Relaxed crystal structures

Hf3N (R-3m), relaxed in r2SCAN:
{"group": "R-3m", "cell": {"a": 3.193, "c": 23.388}, "sites": [["N", "3a", 0, 0, 0], ["Hf", "3b", 0, 0, 0.5], ["Hf", "6c", 0, 0, 0.2774]]}

Ti2ReN (R-3m), relaxed in r2SCAN:
{"group": "R-3m", "cell": {"a": 2.923, "c": 20.289}, "sites": [["N", "3a", 0, 0, 0], ["Re", "3b", 0, 0, 0.5], ["Ti", "6c", 0, 0, 0.273]]}

Ti2GaN (R-3m), relaxed in r2SCAN:
{"group": "R-3m", "cell": {"a": 2.992, "c": 20.005}, "sites": [["N", "3a", 0, 0, 0], ["Ga", "3b", 0, 0, 0.5], ["Ti", "6c", 0, 0, 0.2755]]}

Ti2AlN (R-3m), relaxed in r2SCAN:
{"group": "R-3m", "cell": {"a": 2.973, "c": 20.651}, "sites": [["N", "3a", 0, 0, 0], ["Al", "3b", 0, 0, 0.5], ["Ti", "6c", 0, 0, 0.2769]]}

Ti2SiC (R-3m), relaxed in r2SCAN:
{"group": "R-3m", "cell": {"a": 3.053, "c": 19.362}, "sites": [["C", "3a", 0, 0, 0], ["Si", "3b", 0, 0, 0.5], ["Ti", "6c", 0, 0, 0.273]]}

Ti3N (R-3m), relaxed in r2SCAN:
{"group": "R-3m", "cell": {"a": 2.958, "c": 21.628}, "sites": [["N", "3a", 0, 0, 0], ["Ti", "3b", 0, 0, 0.5], ["Ti", "6c", 0, 0, 0.278]]}

Hf2AlN (R-3m), relaxed in r2SCAN:
{"group": "R-3m", "cell": {"a": 3.176, "c": 21.561}, "sites": [["N", "3a", 0, 0, 0], ["Al", "3b", 0, 0, 0.5], ["Hf", "6c", 0, 0, 0.274]]}

Hf2TaN (R-3m), relaxed in r2SCAN:
{"group": "R-3m", "cell": {"a": 3.14, "c": 22.754}, "sites": [["N", "3a", 0, 0, 0], ["Ta", "3b", 0, 0, 0.5], ["Hf", "6c", 0, 0, 0.275]]}

Ti2AlN (P4/nmm), relaxed in r2SCAN:
{"group": "P4/nmm", "origin": 2, "cell": {"a": 2.996, "c": 11.518}, "sites": [["Ti", "2c", 0.25, 0.25, 0.0845], ["Ti", "2c", 0.25, 0.25, 0.7281], ["Al", "2c", 0.25, 0.25, 0.4219], ["N", "2c", 0.25, 0.25, 0.9054]]}
